Relaxed structures: P-3m1 Ag2BaS2(0001) on R-3m Bi2Te3(0001)

1 cell of Ag2BaS2(0001) on 1 of Bi2Te3(0001), with [1-210] along [1-210]; the film is strained by +0.9% and +0.9% in the plane and −0.8% along its normal. The learned potential PET-MAD placed the film on the substrate, for up to three pairs of terminations. DFT then relaxed up to 6 Å on each side of the interface, with the rest of the substrate held and the rest of the film rigid, and the same atoms of each slab alone.

The interface (8 Ag, 4 Ba, 6 Bi, 8 S and 9 Te atoms), relaxed in r2SCAN+rVV10:
35
Lattice="4.3932 0 0 -2.1966 3.8046 0 0 0 71.68" pbc="T T F"
Te 0.007 0.005 6.936
Bi 2.203 1.273 8.643
Te 0.003 2.54 10.708
Bi 0 0 12.744
Te 2.197 1.268 14.463
Te 0 2.536 17.476
Bi 0 0 19.195
Te 2.197 1.268 21.233
Bi 0 2.536 23.271
Te 0 0 24.99
Te 2.197 1.268 28.003
Bi 0 2.536 29.722
Te 4.385 0.002 31.773
Bi 2.189 1.275 33.809
Te -0.011 2.542 35.524
Ag -0.05 2.46 38.377
S 2.152 3.732 38.988
Ba 2.151 1.195 40.88
S -0.046 2.464 42.705
Ag 2.148 3.733 43.572
Ag -0.049 2.465 45.341
S 2.148 3.733 46.208
Ba 2.148 1.197 48.032
S -0.048 2.465 49.855
Ag 2.148 3.733 50.721
Ag -0.049 2.465 52.49
S 2.148 3.733 53.357
Ba 2.148 1.197 55.181
S -0.048 2.465 57.004
Ag 2.148 3.733 57.87
Ag -0.049 2.465 59.639
S 2.151 3.734 60.517
Ba 2.149 1.198 62.341
S -0.047 2.466 64.253
Ag 2.15 3.734 64.71

The strained slab of P-3m1 Ag2BaS2(0001) alone (8 Ag, 4 Ba and 8 S atoms), relaxed in r2SCAN+rVV10:
20
Lattice="4.3932 0 0 -2.1966 3.8046 0 0 0 40.32" pbc="T T F"
Ag -0.056 2.469 7.056
S 2.141 3.736 7.516
Ba 2.139 1.199 9.427
S -0.058 2.466 11.25
Ag 2.139 3.736 12.125
Ag -0.058 2.468 13.895
S 2.139 3.736 14.761
Ba 2.139 1.2 16.585
S -0.058 2.468 18.409
Ag 2.139 3.736 19.274
Ag -0.058 2.468 21.044
S 2.139 3.736 21.911
Ba 2.139 1.2 23.735
S -0.058 2.468 25.558
Ag 2.139 3.736 26.424
Ag -0.058 2.468 28.193
S 2.142 3.737 29.071
Ba 2.14 1.201 30.895
S -0.057 2.468 32.807
Ag 2.141 3.736 33.263
